Relaxed surfaces of ZrGe (Pnma)

Miller indices refer to the conventional cell with roughly a = 7.1 Å, b = 3.9 Å, c = 5.4 Å. A slab's termination, or an adsorbate's site, needn't be the most stable one. Unless it was free, the lattice is the bulk crystal's, which may come from another functional.

A (101) slab (8 Ge and 8 Zr atoms), relaxed in r2SCAN:
16
Lattice="3.9159 0 0 0 8.9277 0 0 0 23.2113" pbc="T T F"
Zr 0.979 6.338 7.821
Ge 2.937 4.554 8.003
Zr 0.979 2.809 8.795
Ge 0.979 8.828 8.76
Ge 2.937 1.188 9.886
Zr 2.937 7.092 10.202
Ge 0.979 5.148 10.378
Zr 2.937 3.51 11.424
Zr 0.979 0.667 11.787
Ge 2.937 7.957 12.833
Zr 0.979 6.013 13.009
Ge 0.979 2.989 13.325
Zr 2.937 1.368 14.417
Ge 2.937 4.277 14.451
Ge 0.979 8.551 15.208
Zr 2.937 6.767 15.39

A (101) slab with F added as an adsorbate (1 F, 16 Ge and 16 Zr atoms), relaxed in r2SCAN with the first 16 atoms held:
33
Lattice="7.8319 0 0 0 8.9277 0 0 0 23.2113" pbc="T T F"
Zr 0.979 6.338 6.571
Zr 4.895 6.338 6.571
Ge 2.937 4.554 6.753
Ge 6.853 4.554 6.753
Zr 0.979 2.809 7.545
Zr 4.895 2.809 7.545
Ge 0.979 8.828 7.51
Ge 4.895 8.828 7.51
Ge 2.937 1.188 8.636
Ge 6.853 1.188 8.636
Zr 2.937 7.092 8.952
Zr 6.853 7.092 8.952
Ge 0.979 5.148 9.128
Ge 4.895 5.148 9.128
Zr 2.937 3.51 10.174
Zr 6.853 3.51 10.174
Zr 0.979 0.666 10.536
Zr 4.895 0.672 10.552
Ge 2.953 7.943 11.591
Ge 6.837 7.943 11.591
Zr 0.979 5.989 11.73
Zr 4.895 6.007 11.766
Ge 0.979 2.986 12.085
Ge 4.895 3.029 12.062
Zr 3.041 1.394 13.166
Zr 6.749 1.394 13.166
Ge 2.928 4.301 13.202
Ge 6.862 4.301 13.202
Ge 0.979 8.626 13.383
Ge 4.895 8.393 14.068
Zr 2.661 6.761 14.255
Zr 7.128 6.761 14.255
F 0.979 6.456 15.601

A (101) slab with F added as an adsorbate (1 F, 16 Ge and 16 Zr atoms), relaxed in r2SCAN with the first 16 atoms held:
33
Lattice="7.8319 0 0 0 8.9277 0 0 0 23.2113" pbc="T T F"
Zr 0.979 6.338 6.571
Zr 4.895 6.338 6.571
Ge 2.937 4.554 6.753
Ge 6.853 4.554 6.753
Zr 0.979 2.809 7.545
Zr 4.895 2.809 7.545
Ge 0.979 8.828 7.51
Ge 4.895 8.828 7.51
Ge 2.937 1.188 8.636
Ge 6.853 1.188 8.636
Zr 2.937 7.092 8.952
Zr 6.853 7.092 8.952
Ge 0.979 5.148 9.128
Ge 4.895 5.148 9.128
Zr 2.937 3.51 10.174
Zr 6.853 3.51 10.174
Zr 0.985 0.662 10.568
Zr 4.889 0.662 10.568
Ge 2.937 7.942 11.599
Ge 6.853 7.93 11.555
Zr 0.977 6.001 11.751
Zr 4.896 6.001 11.75
Ge 0.977 3.025 12.069
Ge 4.896 3.023 12.069
Zr 6.854 1.396 13.123
Zr 2.936 1.438 13.161
Ge 2.937 4.319 13.201
Ge 6.852 4.271 13.223
Ge 1.001 8.538 13.755
Ge 4.874 8.54 13.751
Zr 6.852 6.773 14.102
Zr 2.939 6.757 14.372
F 2.949 6.399 16.265

A (101) slab (16 Ge and 16 Zr atoms), relaxed in r2SCAN with the first 16 atoms held:
32
Lattice="7.8319 0 0 0 8.9277 0 0 0 23.2113" pbc="T T F"
Zr 0.979 6.338 6.571
Zr 4.895 6.338 6.571
Ge 2.937 4.554 6.753
Ge 6.853 4.554 6.753
Zr 0.979 2.809 7.545
Zr 4.895 2.809 7.545
Ge 0.979 8.828 7.51
Ge 4.895 8.828 7.51
Ge 2.937 1.188 8.636
Ge 6.853 1.188 8.636
Zr 2.937 7.092 8.952
Zr 6.853 7.092 8.952
Ge 0.979 5.148 9.128
Ge 4.895 5.148 9.128
Zr 2.937 3.51 10.174
Zr 6.853 3.51 10.174
Zr 0.979 0.66 10.533
Zr 4.895 0.664 10.531
Ge 2.937 7.959 11.584
Ge 6.852 7.959 11.584
Zr 0.979 6.012 11.758
Zr 4.895 6.016 11.756
Ge 0.979 2.98 12.073
Ge 4.895 2.984 12.078
Zr 2.939 1.361 13.171
Zr 6.851 1.361 13.171
Ge 2.935 4.276 13.197
Ge 6.855 4.276 13.197
Ge 4.895 8.549 13.974
Ge 0.979 8.55 13.972
Zr 2.937 6.766 14.144
Zr 6.853 6.766 14.144
